Relaxed structures from a DFT study of GeCl4 adsorbed on Si(100)-(2×1), with one Cl on each dimer atom

They can include metastable forms and reference structures, such as a clean host or a free molecule. Learned potentials proposed many of the starting structures, and made any amorphous part.

A slab (Cl12GeH16Si56), relaxed in r2SCAN+rVV10 with the first 32 atoms held:
85
Lattice="10.8715 0 0 0 10.8715 0 0 0 32" pbc="T T F"
H 0.805 0.805 5.004
H 6.24 0.804 5
H 1.913 1.913 5.004
H 7.35 1.914 5
H 3.523 3.523 5.004
H 8.958 3.522 5
H 4.63 4.63 5.004
H 10.068 4.632 5
H 0.804 6.24 5
H 6.241 6.241 5.004
H 7.348 7.348 5.004
H 1.914 7.35 5
H 3.522 8.958 5
H 8.959 8.959 5.004
H 4.632 10.068 5
H 10.066 10.066 5.004
Si 0 0 5.927
Si 5.436 0 5.927
Si 2.718 2.718 5.927
Si 8.154 2.718 5.927
Si 0 5.436 5.927
Si 5.436 5.436 5.927
Si 2.718 8.154 5.927
Si 8.154 8.154 5.927
Si 4.077 1.359 7.286
Si 9.513 1.359 7.286
Si 1.359 4.077 7.286
Si 6.795 4.077 7.286
Si 4.077 6.795 7.286
Si 9.513 6.795 7.286
Si 1.359 9.513 7.286
Si 6.795 9.513 7.286
Si 8.133 0.021 8.644
Si 5.458 2.696 8.642
Si 10.85 2.74 8.643
Si 8.176 5.414 8.642
Si 2.696 5.458 8.643
Si 0.021 8.133 8.643
Si 5.415 8.176 8.643
Si 2.74 10.849 8.642
Si 1.358 1.357 9.921
Si 4.078 4.077 9.921
Si 6.798 6.797 9.921
Si 9.513 9.512 9.926
Si 6.795 1.359 10.078
Si 9.512 4.077 10.077
Si 1.358 6.796 10.077
Si 4.077 9.514 10.078
Si 0.001 0 11.249
Si 2.718 2.715 11.239
Si 5.439 5.436 11.239
Si 8.154 8.153 11.249
Si 5.436 0 11.476
Si 8.154 2.718 11.475
Si 10.87 5.437 11.474
Si 2.717 8.155 11.474
Si 9.578 1.294 12.729
Si 4.009 1.425 12.724
Si 1.424 4.008 12.716
Si 6.728 4.144 12.723
Si 4.146 6.73 12.716
Si 9.447 6.859 12.732
Si 6.86 9.447 12.729
Si 1.294 9.578 12.732
Si 2.214 0.507 13.942
Si 0.504 2.218 13.939
Si 4.932 3.222 13.935
Si 3.219 4.934 13.922
Si 7.647 5.939 13.942
Si 5.936 7.649 13.94
Si 10.368 8.656 13.945
Si 8.658 10.367 13.943
Cl 2.677 5.473 15.834
Cl 2.709 0.022 15.882
Cl 0.015 2.723 15.874
Cl 5.442 2.713 15.861
Cl 8.134 5.441 15.881
Cl 5.431 8.139 15.875
Cl 10.862 8.162 15.883
Cl 8.162 10.864 15.878
Cl 5.287 5.303 18.545
Cl 2.832 2.848 18.555
Cl 2.005 6.133 19.246
Ge 3.496 4.643 19.457
Cl 3.846 4.301 21.515

A slab (Cl12GeH16Si56), relaxed in r2SCAN+rVV10 with the first 32 atoms held:
85
Lattice="10.8715 0 0 0 10.8715 0 0 0 32" pbc="T T F"
H 0.805 0.805 5.004
H 6.24 0.804 5
H 1.913 1.913 5.004
H 7.35 1.914 5
H 3.523 3.523 5.004
H 8.958 3.522 5
H 4.63 4.63 5.004
H 10.068 4.632 5
H 0.804 6.24 5
H 6.241 6.241 5.004
H 7.348 7.348 5.004
H 1.914 7.35 5
H 3.522 8.958 5
H 8.959 8.959 5.004
H 4.632 10.068 5
H 10.066 10.066 5.004
Si 0 0 5.927
Si 5.436 0 5.927
Si 2.718 2.718 5.927
Si 8.154 2.718 5.927
Si 0 5.436 5.927
Si 5.436 5.436 5.927
Si 2.718 8.154 5.927
Si 8.154 8.154 5.927
Si 4.077 1.359 7.286
Si 9.513 1.359 7.286
Si 1.359 4.077 7.286
Si 6.795 4.077 7.286
Si 4.077 6.795 7.286
Si 9.513 6.795 7.286
Si 1.359 9.513 7.286
Si 6.795 9.513 7.286
Si 8.132 0.022 8.644
Si 5.458 2.696 8.642
Si 10.849 2.74 8.643
Si 8.176 5.414 8.641
Si 2.696 5.458 8.643
Si 0.021 8.133 8.643
Si 5.414 8.176 8.643
Si 2.74 10.85 8.641
Si 1.358 1.357 9.921
Si 4.078 4.077 9.92
Si 6.798 6.796 9.92
Si 9.513 9.513 9.926
Si 6.795 1.36 10.078
Si 9.511 4.078 10.077
Si 1.358 6.797 10.077
Si 4.077 9.515 10.076
Si 0.001 0.001 11.248
Si 2.718 2.716 11.239
Si 5.44 5.436 11.238
Si 8.154 8.154 11.248
Si 5.435 0.002 11.475
Si 8.153 2.719 11.476
Si 10.869 5.438 11.472
Si 2.716 8.158 11.472
Si 9.578 1.296 12.728
Si 4.01 1.427 12.724
Si 1.423 4.01 12.714
Si 6.728 4.145 12.725
Si 4.145 6.732 12.712
Si 9.447 6.861 12.731
Si 6.859 9.448 12.727
Si 1.294 9.579 12.731
Si 2.214 0.509 13.942
Si 0.504 2.22 13.938
Si 4.928 3.226 13.936
Si 3.217 4.939 13.918
Si 7.646 5.941 13.941
Si 5.935 7.652 13.937
Si 10.368 8.659 13.944
Si 8.656 10.37 13.94
Cl 2.675 5.487 15.827
Cl 2.709 0.025 15.883
Cl 0.018 2.727 15.874
Cl 5.427 2.721 15.867
Cl 8.134 5.446 15.881
Cl 5.427 8.144 15.87
Cl 10.86 8.166 15.881
Cl 8.158 10.868 15.874
Cl 5.357 5.368 18.527
Cl 2.804 3.018 18.626
Cl 2.116 6.361 19.199
Ge 3.542 4.816 19.462
Cl 3.88 4.539 21.532

A slab (Cl12GeH16Si56), relaxed in r2SCAN+rVV10 with the first 32 atoms held:
85
Lattice="10.8715 0 0 0 10.8715 0 0 0 32" pbc="T T F"
H 0.805 0.805 5.004
H 6.24 0.804 5
H 1.913 1.913 5.004
H 7.35 1.914 5
H 3.523 3.523 5.004
H 8.958 3.522 5
H 4.63 4.63 5.004
H 10.068 4.632 5
H 0.804 6.24 5
H 6.241 6.241 5.004
H 7.348 7.348 5.004
H 1.914 7.35 5
H 3.522 8.958 5
H 8.959 8.959 5.004
H 4.632 10.068 5
H 10.066 10.066 5.004
Si 0 0 5.927
Si 5.436 0 5.927
Si 2.718 2.718 5.927
Si 8.154 2.718 5.927
Si 0 5.436 5.927
Si 5.436 5.436 5.927
Si 2.718 8.154 5.927
Si 8.154 8.154 5.927
Si 4.077 1.359 7.286
Si 9.513 1.359 7.286
Si 1.359 4.077 7.286
Si 6.795 4.077 7.286
Si 4.077 6.795 7.286
Si 9.513 6.795 7.286
Si 1.359 9.513 7.286
Si 6.795 9.513 7.286
Si 8.132 0.022 8.642
Si 5.458 2.696 8.643
Si 10.85 2.74 8.643
Si 8.175 5.415 8.644
Si 2.697 5.458 8.642
Si 0.022 8.132 8.643
Si 5.415 8.175 8.643
Si 2.741 10.849 8.643
Si 1.36 1.359 9.921
Si 4.079 4.079 9.922
Si 6.795 6.795 9.926
Si 9.51 9.511 9.922
Si 6.795 1.358 10.077
Si 9.512 4.077 10.077
Si 1.36 6.794 10.078
Si 4.078 9.512 10.078
Si 2.72 2.719 11.24
Si 5.436 5.436 11.248
Si 8.153 8.153 11.248
Si -0.001 10.869 11.24
Si 8.153 2.718 11.474
Si -0.001 5.436 11.474
Si 2.719 8.152 11.475
Si 5.437 10.87 11.475
Si 9.578 1.29 12.72
Si 4.012 1.425 12.721
Si 1.427 4.011 12.72
Si 6.729 4.141 12.729
Si 4.142 6.729 12.73
Si 9.448 6.86 12.729
Si 6.86 9.446 12.73
Si 1.292 9.577 12.721
Si 2.217 0.501 13.931
Si 0.503 2.214 13.929
Si 4.93 3.22 13.941
Si 3.22 4.931 13.941
Si 7.652 5.937 13.943
Si 5.941 7.648 13.944
Si 10.369 8.659 13.941
Si 8.658 10.369 13.941
Cl 10.848 2.74 15.849
Cl 8.17 -0.001 15.878
Cl 5.42 2.72 15.879
Cl 2.719 5.418 15.878
Cl 8.15 5.438 15.879
Cl 5.449 8.14 15.882
Cl 10.868 8.168 15.878
Cl 2.735 10.855 15.853
Cl 0.21 0.041 18.565
Cl 2.655 2.498 18.573
Cl 10.268 3.292 19.418
Ge 0.897 1.8 19.52
Cl 1.322 1.371 21.548

A slab (Cl12GeH16Si56), relaxed in r2SCAN+rVV10 with the first 32 atoms held:
85
Lattice="10.8715 0 0 0 10.8715 0 0 0 32" pbc="T T F"
H 0.805 0.805 5.004
H 6.24 0.804 5
H 1.913 1.913 5.004
H 7.35 1.914 5
H 3.523 3.523 5.004
H 8.958 3.522 5
H 4.63 4.63 5.004
H 10.068 4.632 5
H 0.804 6.24 5
H 6.241 6.241 5.004
H 7.348 7.348 5.004
H 1.914 7.35 5
H 3.522 8.958 5
H 8.959 8.959 5.004
H 4.632 10.068 5
H 10.066 10.066 5.004
Si 0 0 5.927
Si 5.436 0 5.927
Si 2.718 2.718 5.927
Si 8.154 2.718 5.927
Si 0 5.436 5.927
Si 5.436 5.436 5.927
Si 2.718 8.154 5.927
Si 8.154 8.154 5.927
Si 4.077 1.359 7.286
Si 9.513 1.359 7.286
Si 1.359 4.077 7.286
Si 6.795 4.077 7.286
Si 4.077 6.795 7.286
Si 9.513 6.795 7.286
Si 1.359 9.513 7.286
Si 6.795 9.513 7.286
Si 8.132 0.022 8.642
Si 5.458 2.696 8.644
Si 10.85 2.74 8.642
Si 8.176 5.414 8.643
Si 2.697 5.457 8.642
Si 0.022 8.132 8.643
Si 5.414 8.176 8.641
Si 2.74 10.85 8.643
Si 1.359 1.361 9.922
Si 4.077 4.078 9.923
Si 6.793 6.795 9.921
Si 9.512 9.513 9.922
Si 6.796 1.359 10.078
Si 9.513 4.075 10.077
Si 1.36 6.794 10.077
Si 4.079 9.513 10.076
Si -0.001 0.002 11.243
Si 2.717 2.721 11.245
Si 5.437 5.436 11.246
Si 8.15 8.155 11.242
Si 5.438 0 11.474
Si 8.155 2.718 11.477
Si 0.001 5.433 11.473
Si 2.721 8.152 11.472
Si 9.58 1.292 12.73
Si 4.014 1.427 12.721
Si 1.425 4.011 12.73
Si 6.731 4.143 12.728
Si 4.143 6.729 12.727
Si 9.444 6.858 12.715
Si 6.861 9.447 12.729
Si 1.297 9.579 12.717
Si 2.221 0.5 13.932
Si 0.508 2.21 13.942
Si 4.933 3.221 13.939
Si 3.222 4.933 13.943
Si 7.653 5.941 13.94
Si 5.939 7.65 13.942
Si 10.373 8.652 13.921
Si 8.663 10.363 13.941
Cl 0.007 8.112 15.841
Cl 0.02 2.698 15.883
Cl 5.433 2.719 15.872
Cl 2.73 5.433 15.878
Cl 8.156 5.448 15.874
Cl 5.441 8.145 15.878
Cl 8.181 10.842 15.884
Cl 2.732 10.862 15.857
Cl 2.57 8.289 18.484
Cl 0.18 10.799 18.557
Cl 10.183 7.548 19.355
Ge 0.838 9.009 19.47
Cl 1.299 9.384 21.5
